Relaxed crystal structures

VCoB8 (P21/c), relaxed in r2SCAN:
{"group": "P2_1/c", "cell": {"a": 5.795, "b": 5.415, "c": 5.564, "beta": 121.13}, "sites": [["V", "2a", 0, 0, 0], ["Co", "2b", 0.5, 0, 0], ["B", "4e", 0.0698, 0.6295, 0.151], ["B", "4e", 0.5782, 0.6193, 0.1504], ["B", "4e", 0.1137, 0.3155, 0.2306], ["B", "4e", 0.6191, 0.3084, 0.2396]]}

CoAlB4 (Pbam), relaxed in r2SCAN:
{"group": "Pbam", "cell": {"a": 5.931, "b": 10.557, "c": 3.123}, "sites": [["Al", "4g", 0.0874, 0.1449, 0], ["Co", "4g", 0.1551, 0.4108, 0], ["B", "4h", 0.3037, 0.3114, 0.5], ["B", "4h", 0.36, 0.4825, 0.5], ["B", "4h", 0.3925, 0.0594, 0.5], ["B", "4h", 0.5169, 0.2043, 0.5]]}

Ti2CoB6 (Pmma), relaxed in r2SCAN:
{"group": "Pmma", "cell": {"a": 5.841, "b": 3.13, "c": 8.083}, "sites": [["Ti", "2a", 0, 0, 0], ["Co", "2e", 0.25, 0, 0.2832], ["Ti", "2e", 0.25, 0, 0.6414], ["B", "2f", 0.25, 0.5, 0.0953], ["B", "2f", 0.25, 0.5, 0.8767], ["B", "4j", 0.009, 0.5, 0.2182], ["B", "4j", 0.0945, 0.5, 0.4225]]}

ScVCoB6 (P2/m), relaxed in r2SCAN:
{"group": "P2/m", "cell": {"a": 8.71, "b": 3.156, "c": 5.539, "beta": 98.74}, "sites": [["Co", "2m", 0.1158, 0, 0.1654], ["Sc", "2m", 0.2052, 0, 0.6788], ["V", "2m", 0.4205, 0, 0.2322], ["B", "2n", 0.0619, 0.5, 0.8984], ["B", "2n", 0.0449, 0.5, 0.3791], ["B", "2n", 0.2504, 0.5, 0.0311], ["B", "2n", 0.2455, 0.5, 0.3499], ["B", "2n", 0.4139, 0.5, 0.8944], ["B", "2n", 0.4117, 0.5, 0.5643]]}
